Relaxed structures from a DFT study of one Ir atom on free-standing monolayer 1H-MoS2 with one Mo vacancy

They can include metastable forms and reference structures, such as a clean host or a free molecule. Learned potentials proposed many of the starting structures, and made any amorphous part.

A slab (IrMo26S54, net moment 1 μB), relaxed in r2SCAN+rVV10:
81
Lattice="14.2758 8.2421 0 -14.2758 8.2421 0 0 0 17" pbc="T T F"
S -4.755 4.573 6.531
S 4.75 4.572 6.531
S 7.929 4.578 6.533
S -6.345 7.321 6.522
S -3.172 7.33 6.522
S -0.002 7.326 6.533
S 3.167 7.33 6.522
S 6.341 7.321 6.522
S -7.941 10.071 6.531
S -4.765 10.074 6.522
S -1.587 10.082 6.531
S 1.582 10.081 6.531
S 4.761 10.074 6.522
S 7.937 10.071 6.531
S 6.343 12.82 6.533
S 3.143 1.815 6.565
S -1.583 4.581 6.551
S 1.579 4.581 6.551
S -9.52 7.32 6.551
S 9.516 7.32 6.551
S 11.128 10.058 6.564
S -3.179 12.824 6.551
S 3.175 12.824 6.552
S -0.002 12.851 6.565
S -0.002 1.78 6.714
S 12.733 7.352 6.714
S 1.538 15.594 6.716
Mo 4.757 2.747 8.097
Mo -1.605 2.781 8.127
Mo 1.599 2.781 8.127
Mo -6.342 5.492 8.084
Mo -3.18 5.511 8.091
Mo -0.002 5.509 8.105
Mo 3.176 5.51 8.091
Mo 6.338 5.492 8.084
Mo 9.502 5.487 8.105
Mo -11.069 8.238 8.127
Mo -7.917 8.238 8.091
Mo -4.761 8.242 8.078
Mo -1.589 8.247 8.084
Mo 1.585 8.247 8.084
Mo 4.756 8.242 8.078
Mo 7.912 8.238 8.091
Mo 11.064 8.239 8.127
Mo -6.351 10.986 8.084
Mo -3.186 10.976 8.091
Mo -0.002 10.988 8.098
Mo 3.182 10.976 8.091
Mo 6.347 10.986 8.084
Mo 9.514 10.989 8.097
Mo -1.609 13.706 8.127
Mo 1.605 13.705 8.128
Mo 4.769 13.729 8.105
S -4.764 4.586 9.644
S 4.76 4.586 9.644
S 7.912 4.569 9.647
S -6.332 7.322 9.641
S -3.178 7.34 9.641
S -0.002 7.345 9.647
S 3.174 7.34 9.641
S 6.328 7.322 9.641
S -7.925 10.072 9.645
S -4.772 10.063 9.641
S -1.594 10.067 9.645
S 1.589 10.067 9.645
S 4.767 10.062 9.641
S 7.921 10.072 9.645
S 6.36 12.811 9.648
S -3.194 1.842 9.67
S 3.189 1.842 9.67
S -1.607 4.63 9.668
S 1.602 4.63 9.668
S -9.466 7.316 9.669
S 9.462 7.316 9.668
S -3.209 12.779 9.669
S -0.002 12.798 9.671
S 3.206 12.779 9.669
S -0.003 2.066 9.847
S 12.485 7.209 9.847
S 1.788 15.45 9.848
Ir -0.001 0 10.478

A slab (IrMo26S54, net moment 3 μB), relaxed in r2SCAN+rVV10:
81
Lattice="14.2758 8.2421 0 -14.2758 8.2421 0 0 0 17" pbc="T T F"
S -4.76 4.562 6.943
S -1.587 4.575 6.934
S 1.585 4.575 6.934
S 4.758 4.562 6.943
S -9.503 7.295 6.934
S -6.343 7.304 6.942
S -3.175 7.308 6.942
S -0.001 7.311 6.944
S 3.172 7.308 6.942
S 6.34 7.304 6.942
S 9.501 7.295 6.933
S -7.928 10.05 6.943
S -4.762 10.049 6.942
S -1.591 10.049 6.943
S 1.589 10.049 6.943
S 4.76 10.049 6.942
S 7.925 10.05 6.943
S -11.094 10.058 6.946
S 11.091 10.058 6.945
S -6.352 12.796 6.944
S -3.189 12.79 6.933
S -0.001 12.787 6.945
S 3.187 12.791 6.934
S 6.349 12.796 6.944
S -0.001 1.811 6.972
S -1.588 15.546 6.972
S 1.585 15.546 6.973
Mo -1.622 2.77 8.5
Mo 1.619 2.77 8.5
Mo -6.343 5.475 8.5
Mo -3.172 5.48 8.5
Mo -0.001 5.481 8.5
Mo 3.169 5.48 8.5
Mo 6.34 5.475 8.5
Mo -11.049 8.228 8.5
Mo -7.927 8.215 8.5
Mo -4.76 8.22 8.5
Mo -1.591 8.222 8.5
Mo 1.588 8.222 8.5
Mo 4.757 8.22 8.5
Mo 7.925 8.215 8.5
Mo 11.047 8.228 8.5
Mo -9.509 10.973 8.5
Mo -6.346 10.964 8.5
Mo -3.181 10.966 8.5
Mo -0.001 10.957 8.5
Mo 3.179 10.966 8.5
Mo 6.344 10.964 8.5
Mo 9.507 10.973 8.5
Mo -4.767 13.711 8.5
Mo -1.608 13.663 8.5
Mo 1.606 13.663 8.5
Mo 4.764 13.711 8.5
Ir -0.001 16.464 8.5
S -0.001 1.812 10.029
S -1.588 15.546 10.027
S 1.586 15.546 10.028
S -4.76 4.562 10.057
S -1.587 4.575 10.066
S 1.585 4.575 10.066
S 4.758 4.562 10.057
S -9.503 7.295 10.067
S -6.342 7.304 10.058
S -3.175 7.308 10.058
S -0.001 7.311 10.055
S 3.172 7.308 10.058
S 6.34 7.304 10.058
S 9.501 7.295 10.066
S -7.928 10.05 10.057
S -4.762 10.049 10.058
S -1.591 10.049 10.057
S 1.589 10.049 10.057
S 4.76 10.049 10.058
S 7.925 10.05 10.057
S -11.094 10.058 10.055
S 11.091 10.058 10.054
S -6.352 12.796 10.055
S -3.189 12.791 10.066
S -0.001 12.787 10.054
S 3.187 12.79 10.066
S 6.35 12.796 10.055

A slab (IrMo26S54, net moment 3 μB), relaxed in r2SCAN+rVV10:
81
Lattice="14.2758 8.2421 0 -14.2758 8.2421 0 0 0 17" pbc="T T F"
S -3.17 1.84 6.949
S 3.163 1.828 6.948
S -0.007 1.966 6.902
S -4.772 4.582 6.943
S -1.601 4.623 6.942
S 1.593 4.617 6.943
S 4.763 4.579 6.942
S -9.54 7.317 6.938
S -6.365 7.326 6.944
S -3.195 7.335 6.942
S -0.004 7.341 6.942
S 3.185 7.33 6.942
S 6.357 7.321 6.944
S 9.531 7.315 6.929
S -7.943 10.071 6.945
S -4.774 10.073 6.941
S -1.608 10.057 6.945
S 1.599 10.055 6.946
S 4.77 10.064 6.94
S 7.933 10.067 6.945
S -6.339 12.818 6.949
S -3.169 12.816 6.928
S -0.003 12.751 6.934
S 3.178 12.798 6.923
S 6.335 12.818 6.948
S -1.456 15.612 7.044
S 1.509 15.554 7.008
Ir 0.088 0.263 8.5
Mo 4.75 2.749 8.5
Mo -4.763 2.751 8.5
Mo -1.605 2.81 8.5
Mo 1.585 2.798 8.5
Mo -6.356 5.496 8.5
Mo -3.192 5.511 8.5
Mo -0.006 5.522 8.5
Mo 3.184 5.506 8.5
Mo 6.349 5.492 8.5
Mo -11.103 8.23 8.5
Mo -7.954 8.236 8.5
Mo -4.78 8.246 8.5
Mo -1.603 8.238 8.5
Mo 1.594 8.236 8.5
Mo 4.772 8.239 8.5
Mo 7.945 8.231 8.5
Mo 11.07 8.243 8.5
Mo -0.006 10.949 8.5
Mo -6.353 10.984 8.5
Mo -3.193 10.989 8.5
Mo 3.192 10.98 8.5
Mo 6.346 10.981 8.5
Mo -1.562 13.637 8.5
Mo 1.574 13.609 8.5
Mo -4.743 13.736 8.5
Mo 4.739 13.731 8.5
S -1.457 15.612 9.956
S 1.509 15.554 9.992
S -3.17 1.84 10.051
S 3.163 1.828 10.052
S -0.007 1.966 10.098
S -4.772 4.581 10.057
S -1.601 4.623 10.059
S 1.593 4.617 10.057
S 4.764 4.579 10.058
S -9.54 7.317 10.062
S -6.365 7.326 10.056
S -3.195 7.335 10.058
S -0.004 7.341 10.059
S 3.185 7.33 10.058
S 6.358 7.321 10.056
S 9.531 7.315 10.07
S -7.943 10.071 10.055
S -4.774 10.073 10.059
S -1.609 10.057 10.056
S 1.599 10.055 10.055
S 4.77 10.064 10.06
S 7.933 10.067 10.055
S -6.339 12.818 10.051
S -3.169 12.816 10.072
S -0.003 12.751 10.067
S 3.178 12.798 10.078
S 6.335 12.818 10.052

A slab (IrMo26S54, net moment 3 μB), relaxed in r2SCAN+rVV10:
81
Lattice="14.2758 8.2421 0 -14.2758 8.2421 0 0 0 17" pbc="T T F"
S 1.814 15.387 6.708
S 3.107 1.835 6.946
S -9.462 7.301 6.918
S 3.244 12.738 6.901
S -0.029 12.798 6.921
S -4.748 4.571 7.01
S -1.604 4.609 7.031
S 1.56 4.594 7.014
S 4.747 4.578 6.971
S 7.933 4.587 6.984
S -6.338 7.32 6.973
S -3.184 7.335 6.993
S -0.011 7.331 6.989
S 3.178 7.322 6.977
S 6.365 7.319 6.986
S 9.558 7.341 7.017
S 4.791 10.045 6.966
S -7.947 10.078 6.96
S -4.772 10.078 6.975
S -1.605 10.067 6.969
S 1.593 10.052 6.953
S 7.962 10.066 7.004
S -3.189 12.827 6.982
S 6.385 12.794 6.959
S -3.149 1.842 7.072
S -0.046 1.867 7.109
S -1.468 15.589 7.131
Mo -11.122 8.183 8.392
Mo 1.63 13.679 8.381
Mo 4.728 2.734 8.51
Mo -6.346 5.494 8.541
Mo 3.175 5.5 8.539
Mo 6.339 5.484 8.536
Mo -7.934 8.239 8.511
Mo 1.589 8.245 8.531
Mo 4.77 8.232 8.534
Mo -4.774 8.253 8.538
Mo -1.595 8.256 8.542
Mo -6.362 10.99 8.528
Mo -3.185 10.99 8.534
Mo 0.006 10.979 8.502
Mo 3.195 10.959 8.506
Mo 6.355 10.978 8.537
Mo -1.593 13.68 8.548
Mo 4.779 13.711 8.479
Mo -4.762 2.756 8.587
Mo -1.598 2.844 8.649
Mo 1.542 2.776 8.581
Mo -3.191 5.527 8.573
Mo -0.015 5.532 8.573
Mo 9.516 5.496 8.555
Mo 7.94 8.235 8.559
Mo 11.105 8.23 8.619
Ir -0.276 0.327 8.827
S 1.486 15.578 9.863
S -9.564 7.313 10.014
S -11.126 9.994 10.04
S 0.055 12.822 10.033
S 3.171 12.823 10.02
S -4.781 4.602 10.125
S 1.601 4.623 10.114
S 4.749 4.553 10.084
S -6.37 7.335 10.088
S 3.179 7.333 10.09
S 6.34 7.311 10.099
S 9.496 7.311 10.136
S -3.192 7.369 10.11
S 0.002 7.369 10.109
S -7.962 10.067 10.071
S -4.779 10.081 10.091
S -1.58 10.093 10.082
S 1.595 10.08 10.071
S 4.762 10.066 10.086
S 7.915 10.068 10.118
S -6.359 12.81 10.095
S -3.181 12.799 10.112
S 6.331 12.821 10.08
S -3.202 1.852 10.17
S -1.614 4.687 10.166
S -1.633 15.511 10.193
S -0.008 2.061 10.292
